Relaxed structures: C2/m MgMoO4(110) on P4/nmm LaOF(100)

2 cells of MgMoO4(110) on 4 of LaOF(100), with [001] along [011]; the film is strained by +3.3% and −3.3% in the plane and +0.3% along its normal. The learned potential PET-MAD placed the film on the substrate, for up to three pairs of terminations. DFT then relaxed up to 6 Å on each side of the interface, with the rest of the substrate held and the rest of the film rigid, and the same atoms of each slab alone.

The interface (36 F, 36 La, 24 Mg, 24 Mo and 132 O atoms), relaxed in r2SCAN+rVV10:
252
Lattice="4.0587 5.7971 0 -12.1761 5.7971 0 0 0 50.4" pbc="T T F"
O 0.004 0.122 6.797
O -8.114 5.92 6.797
O -4.055 5.92 6.797
O 0.004 5.92 6.797
La -2.03 1.296 6.886
F -4.052 2.889 6.869
F 0.007 2.889 6.869
La -10.148 7.093 6.886
La -6.089 7.093 6.886
La -2.03 7.093 6.886
F -8.111 8.686 6.869
F -4.052 8.686 6.869
La -8.118 4.572 8.726
La -4.059 4.572 8.726
La -0.001 4.572 8.726
La -8.118 10.369 8.726
F -6.088 2.913 8.817
F -2.029 2.913 8.817
F 2.03 2.913 8.817
O -10.148 5.85 8.795
O -6.089 5.85 8.795
O -2.031 5.85 8.795
O 2.028 5.85 8.795
F -6.088 8.71 8.817
F -4.058 2.899 10.849
F 0 2.899 10.849
O -8.118 5.788 10.843
O -4.059 5.788 10.843
O 0 5.788 10.843
F -8.117 8.696 10.849
F -4.058 8.696 10.849
O -8.118 11.585 10.843
La -2.031 1.248 10.883
La -10.148 7.045 10.883
La -6.09 7.045 10.883
La -2.031 7.045 10.883
F -6.088 2.899 12.885
F -2.029 2.899 12.885
F 2.029 2.899 12.885
La -8.117 4.543 12.885
La -4.059 4.543 12.885
La 0 4.543 12.885
O -10.147 5.797 12.885
O -6.088 5.797 12.885
O -2.029 5.797 12.885
O 2.029 5.797 12.885
F -6.088 8.696 12.885
La -8.117 10.34 12.885
O 0 0 14.915
La -2.029 1.254 14.915
F -4.059 2.899 14.915
F 0 2.899 14.915
O -8.117 5.797 14.915
O -4.059 5.797 14.915
O 0 5.797 14.915
La -10.147 7.052 14.915
La -6.088 7.052 14.915
La -2.029 7.052 14.915
F -8.117 8.696 14.915
F -4.059 8.696 14.915
F -6.088 2.899 16.944
F -2.029 2.899 16.944
F 2.029 2.899 16.944
La -8.117 4.543 16.944
La -4.059 4.543 16.944
La 0 4.543 16.944
O -10.147 5.797 16.944
O -6.088 5.797 16.944
O -2.029 5.797 16.944
O 2.029 5.797 16.944
F -6.088 8.696 16.944
La -8.117 10.34 16.944
La -2.018 1.244 18.934
F -4.053 2.886 18.942
F 0.032 2.889 18.949
La -6.098 7.07 18.946
O -12.124 5.795 19.007
O -8.135 5.801 18.985
O -4.087 5.821 18.955
O 0 5.788 18.984
La -10.138 7.055 18.992
La -2.043 7.059 18.955
F -4.064 8.728 18.975
F -8.173 8.727 19.06
F -2 2.901 20.867
O 2.058 5.765 20.948
F -6.038 8.739 20.932
F -2.068 8.683 20.918
La -4.083 4.534 21.034
La -0.037 4.563 21.037
O -6.13 5.823 20.991
O -2.056 5.784 20.964
La -8.074 4.544 21.066
O -10.072 5.823 21.149
La -8.098 10.424 21.144
F 1.865 2.869 21.196
La -2.192 1.369 22.803
F -4.196 2.832 22.753
F -8.045 8.661 22.781
F -3.986 8.681 22.835
O 0.001 5.896 22.919
La -2.036 6.987 22.945
La -5.959 7.144 22.883
O -4.081 5.832 22.971
La -9.977 7.075 23.078
O -0.015 0.36 23.18
O -7.999 5.981 23.396
F -1.292 3.458 23.584
O 2.519 4.312 24.998
Mg 3.758 5.936 25.241
O -3.419 7.276 25.196
O -5.771 5.07 25.28
O -2.083 1.28 25.352
O 0.434 2.206 25.381
O -0.807 7.686 25.387
O -6.249 7.788 25.37
Mg -1.312 3.359 25.545
Mg -7.611 6.085 25.478
O -6.731 10.673 25.455
O -8.169 4.079 25.553
Mg -6.412 3.159 25.701
O -2.989 4.499 25.671
O -9.098 7.486 25.687
Mo -4.161 5.769 25.82
O -0.043 4.916 25.86
Mo 1.934 3 26.007
Mo 0.387 6.591 26.103
Mo -5.73 9.368 26.053
O 3.702 5.729 27.392
O -4.411 6.101 27.513
O -1.628 3.17 27.596
O -7.781 6.071 27.587
O -2.216 8.567 27.588
O 1.83 3.455 27.682
O 0.556 6.785 27.817
O -5.665 9.259 27.783
Mo 3.911 5.758 29.122
Mo -1.735 3.674 29.257
Mo -7.844 6.574 29.258
Mo -2.092 8.63 29.316
O -2.868 4.982 29.444
O -8.973 7.87 29.502
O 0.34 1.588 29.576
Mg -4.529 6.122 29.59
Mg 1.547 3.235 29.654
O -0.149 4.425 29.651
O -6.241 7.279 29.659
O -7.055 10.44 29.661
O -5.673 4.459 29.753
Mg 0.665 6.33 29.803
Mg -5.465 9.226 29.794
O -0.955 7.472 29.898
O 2.397 5.192 30.028
O -3.691 8.091 30.028
O -2.342 2.284 30.243
O -8.43 5.183 30.243
O 1.348 3.253 31.696
O -4.74 6.152 31.696
O 0.666 6.143 31.911
O -5.423 9.042 31.911
Mg 2.417 4.982 32.155
Mg -3.671 7.881 32.155
O -0.853 1.095 32.285
Mg -2.547 2.291 32.321
O -1.339 3.933 32.345
O -6.941 3.994 32.285
Mg -8.636 5.189 32.321
O -7.426 6.831 32.345
O -4.2 3.449 32.397
O -10.289 6.348 32.397
O -2.057 6.715 32.358
O -8.145 9.613 32.358
Mo 0.748 1.84 32.647
Mo -5.34 4.738 32.647
Mo -0.836 5.56 32.799
Mo -6.924 8.459 32.799
O 2.358 4.754 34.158
O -3.73 7.652 34.158
O -2.866 2.2 34.338
O 0.679 2.32 34.32
O -8.954 5.098 34.338
O -5.409 5.219 34.32
O -0.486 5.565 34.501
O -6.574 8.464 34.501
Mo 2.707 4.755 35.86
Mo -3.381 7.654 35.86
Mo -2.936 2.681 36.011
Mo -9.024 5.579 36.011
O -0.846 0.584 36.316
Mg 0.359 2.229 36.337
O -6.934 3.483 36.316
O -4.078 3.968 36.261
Mg -5.729 5.128 36.337
O -2.16 6.5 36.3
O -10.166 6.867 36.261
O -8.248 9.398 36.3
O -1.335 3.425 36.374
O -7.423 6.324 36.374
Mg -0.546 5.334 36.505
Mg -6.634 8.233 36.505
O 1.205 4.175 36.748
O -4.883 7.074 36.748
O 0.525 7.064 36.963
O -5.563 9.963 36.963
O 0.156 2.236 38.416
O -5.932 5.134 38.416
O -0.527 5.126 38.631
O -6.615 8.025 38.631
Mg 1.225 3.965 38.875
Mg -4.863 6.864 38.875
O -2.576 2.934 38.972
O -3.258 5.695 38.973
O -8.664 5.833 38.972
O 2.007 5.899 38.989
O -9.346 8.594 38.973
O -4.081 8.798 38.989
Mg 0.311 7.07 39.059
O -1.358 8.192 39.05
Mg -5.777 9.969 39.059
O -7.446 11.09 39.05
Mo -0.434 0.801 39.33
Mo -6.522 3.7 39.33
Mo -2.063 4.539 39.449
Mo -8.151 7.438 39.449
O 1.272 3.78 40.902
O -4.816 6.678 40.902
O -0.473 1.264 41.006
O -6.561 4.163 41.006
O 0.036 7.112 41.094
O -6.052 10.01 41.094
O -1.817 4.508 41.166
O -7.905 7.407 41.166
Mo 1.485 3.735 42.635
Mo -4.604 6.634 42.635
Mo -0.112 7.454 42.807
Mo -6.2 10.353 42.807
Mg -0.86 1.214 42.956
Mg -6.948 4.113 42.956
O -5.32 2.94 43.128
Mg -1.788 4.301 43.136
O 2.024 5.34 43.133
O -3.441 5.427 43.139
O -11.408 5.839 43.128
Mg -7.876 7.2 43.136
O -4.064 8.239 43.133
O -9.529 8.326 43.139
O -0.097 3.173 43.332
O -6.185 6.072 43.332
O -2.554 2.325 43.353
O -8.642 5.224 43.353
O -0.704 5.994 43.589
O -6.792 8.893 43.589

The strained slab of C2/m MgMoO4(110) alone (24 Mg, 24 Mo and 96 O atoms), relaxed in r2SCAN+rVV10:
144
Lattice="4.0587 5.7971 0 -12.1761 5.7971 0 0 0 32" pbc="T T F"
O 2.567 4.304 6.723
O -3.522 7.203 6.724
O -2.095 1.324 6.976
O 0.359 2.18 6.965
O -8.183 4.222 6.975
O -5.729 5.078 6.965
Mg -0.4 0.195 7.187
Mg -6.488 3.094 7.187
O -2.967 4.466 7.183
O -0.157 4.96 7.18
O -9.056 7.364 7.185
O -0.774 7.776 7.165
O -6.246 7.859 7.179
O -6.862 10.675 7.169
Mg -1.34 3.296 7.37
Mg -7.428 6.195 7.369
Mo 1.972 2.849 7.513
Mo -4.115 5.746 7.512
Mo 0.383 6.567 7.674
Mo -5.704 9.465 7.675
O 1.831 3.184 9.226
O 3.668 5.779 9.16
O -4.255 6.08 9.226
O -2.417 8.674 9.16
O -1.727 3.235 9.32
O -7.814 6.131 9.319
O 0.598 6.528 9.405
O -5.486 9.424 9.405
Mo 3.936 5.751 10.875
Mo -2.152 8.649 10.876
Mo -1.749 3.704 10.997
Mo -7.836 6.601 10.996
Mg 1.564 3.22 11.272
O -0.125 4.396 11.322
O -2.849 5.012 11.281
Mg -4.525 6.119 11.272
O -6.213 7.294 11.322
O -8.937 7.909 11.278
O -7.056 10.38 11.347
O 0.394 1.558 11.358
O -5.696 4.458 11.356
Mg 0.653 6.326 11.424
O -0.967 7.483 11.351
Mg -5.435 9.225 11.424
O 2.395 5.182 11.697
O -3.693 8.08 11.697
O -2.344 2.274 11.912
O -8.432 5.173 11.912
O 1.346 3.243 13.365
O -4.742 6.141 13.365
O 0.663 6.133 13.581
O -5.425 9.032 13.581
Mg 2.415 4.972 13.825
Mg -3.673 7.87 13.825
O -0.855 1.085 13.955
Mg -2.55 2.28 13.991
O -1.341 3.922 14.015
O -6.943 3.984 13.955
Mg -8.638 5.179 13.991
O -2.059 6.704 14.028
O -7.429 6.821 14.015
O -8.147 9.603 14.028
O -4.203 3.438 14.066
O -10.291 6.337 14.066
Mo 0.746 1.829 14.316
Mo -5.342 4.728 14.316
Mo -0.838 5.55 14.469
Mo -6.926 8.448 14.469
O 2.356 4.743 15.828
O -3.732 7.642 15.828
O -2.868 2.189 16.008
O 0.677 2.31 15.99
O -8.956 5.088 16.008
O -5.411 5.208 15.99
O -0.488 5.555 16.17
O -6.576 8.454 16.17
Mo 2.705 4.745 17.53
Mo -3.383 7.643 17.53
Mo -2.938 2.67 17.681
Mo -9.026 5.569 17.681
O -4.08 3.958 17.931
O -10.168 6.856 17.931
O -0.848 0.574 17.986
Mg 0.357 2.219 18.007
O -1.337 3.414 18.044
O -6.936 3.472 17.986
Mg -5.731 5.118 18.007
O -7.425 6.313 18.044
O -2.162 6.489 17.97
O -8.25 9.388 17.97
Mg -0.548 5.324 18.174
Mg -6.636 8.223 18.174
O 1.203 4.164 18.417
O -4.885 7.063 18.417
O 0.523 7.054 18.633
O -5.565 9.953 18.633
O 0.154 2.226 20.086
O -5.934 5.124 20.086
O -0.529 5.116 20.301
O -6.617 8.014 20.301
Mg 1.223 3.955 20.545
Mg -4.865 6.853 20.545
O -2.578 2.924 20.642
O -3.26 5.685 20.642
O -8.666 5.822 20.642
O -9.348 8.584 20.642
O 2.005 5.889 20.659
Mg 0.309 7.06 20.728
O -1.36 8.181 20.72
O -4.083 8.787 20.659
Mg -5.779 9.958 20.728
O -7.448 11.08 20.72
Mo -0.436 0.791 20.999
Mo -6.524 3.689 20.999
Mo -2.065 4.529 21.118
Mo -8.153 7.427 21.118
O 1.27 3.769 22.572
O -4.818 6.668 22.572
O -0.475 1.254 22.676
O -6.563 4.152 22.676
O -1.819 4.498 22.835
O 0.034 7.102 22.764
O -7.908 7.397 22.835
O -6.054 10 22.764
Mo 1.482 3.725 24.304
Mo -4.606 6.623 24.304
Mo -0.114 7.444 24.477
Mo -6.202 10.342 24.477
Mg -0.862 1.204 24.625
Mg -6.95 4.102 24.625
O -5.322 2.93 24.798
Mg -1.79 4.291 24.805
O 2.022 5.33 24.802
O -3.443 5.417 24.809
O -11.41 5.828 24.798
Mg -7.878 7.189 24.805
O -4.066 8.229 24.802
O -9.531 8.315 24.809
O -2.556 2.315 25.022
O -0.099 3.163 25.002
O -8.645 5.213 25.022
O -6.187 6.061 25.002
O -0.706 5.984 25.259
O -6.794 8.882 25.259
